Relaxed crystal structures

Cu2MgSiS4 (Pmn21), relaxed in r2SCAN+U:
{"group": "Pmn2_1", "cell": {"a": 7.56, "b": 6.437, "c": 6.187}, "sites": [["Cu", "4b", 0.2476, 0.1767, 0], ["Mg", "2a", 0, 0.3441, 0.4895], ["Si", "2a", 0, 0.6778, 0.9923], ["S", "2a", 0, 0.3613, 0.8878], ["S", "2a", 0, 0.6933, 0.3377], ["S", "4b", 0.2281, 0.8365, 0.8712]]}
